Computed properties of Hf4PtZn (Cmmm)

Hf4PtZn was modelled from Hf4PdZn (Cmmm; itself a constructed crystal) by replacing Pd by Pt.

We optimised the atoms and lattice with plane-wave r2SCAN, keeping the symmetry. For comparison we relaxed it with the hybrid HSE06, PBEsol and the machine-learned potential MACE-MPA-0.

Computing times, on virtual CPUs of a shared AMD EPYC server
Method | k-points | One run
r2SCAN | 9×9×8 | 91 s on 1 CPU
PBEsol | 9×9×8 | 54 s on 1 CPU
r2SCAN (second run) | 9×9×8 | 70 s on 1 CPU
HISS | 7×7×7 | 45 s on 8 CPUs
HSE06 | 7×7×7 | 48 s on 8 CPUs
MACE-MPA-0 | n/a | under 1 s on 1 CPU
One run is the wall time to compute the 6-atom cell from scratch, at fixed geometry with those k-points, plus any analysis of its bands, orbitals and charges, which differs between methods.

HSE06 tends to make a metal's bands too wide and its moments too large, so a GGA is often nearer to measurement. The density of states is a broadened average over interpolated bands, and can be 20% or more from the value at the Fermi level itself.

The crystal is orthorhombic (Cmmm). Its primitive cell in fractional coordinates:
a, b, c = 6.116, 6.116, 4.533 Å; α, β, γ = 90°, 90°, 136.59°
Zn 0.5 0.5 0.5
Pt 0 0 0
Hf 0.6572 0.3428 0
Hf 0.3428 0.6572 0
Hf 0.8408 0.1592 0.5
Hf 0.1592 0.8408 0.5

Property | Method and value
Formation energy (eV/atom) | r2SCAN gives −0.501, HSE06 gives −0.514, PBEsol gives −0.466, MACE-MPA-0 gives −0.464
Volume per atom (Å³) | r2SCAN gives 19.42, HSE06 gives 19.70, PBEsol gives 18.99, MACE-MPA-0 gives 19.59
Bulk modulus (GPa) | PBEsol gives 144, MACE-MPA-0 gives 135
Density of states at E_F (states/eV per atom) | r2SCAN gives 0.60, HSE06 gives 0.48, PBEsol gives 0.63
Shear modulus (GPa) | PBEsol gives 53, MACE-MPA-0 gives 51
Debye temperature from elasticity (K) | PBEsol gives 241, MACE-MPA-0 gives 239

It has no band gap in r2SCAN, and the states at the Fermi level are mainly Hf d. It has none in HISS or HSE06 either.

At 0 K, r2SCAN finds no imaginary vibration at the zone centre, though MACE-MPA-0 finds a vibration that is very soft or unstable.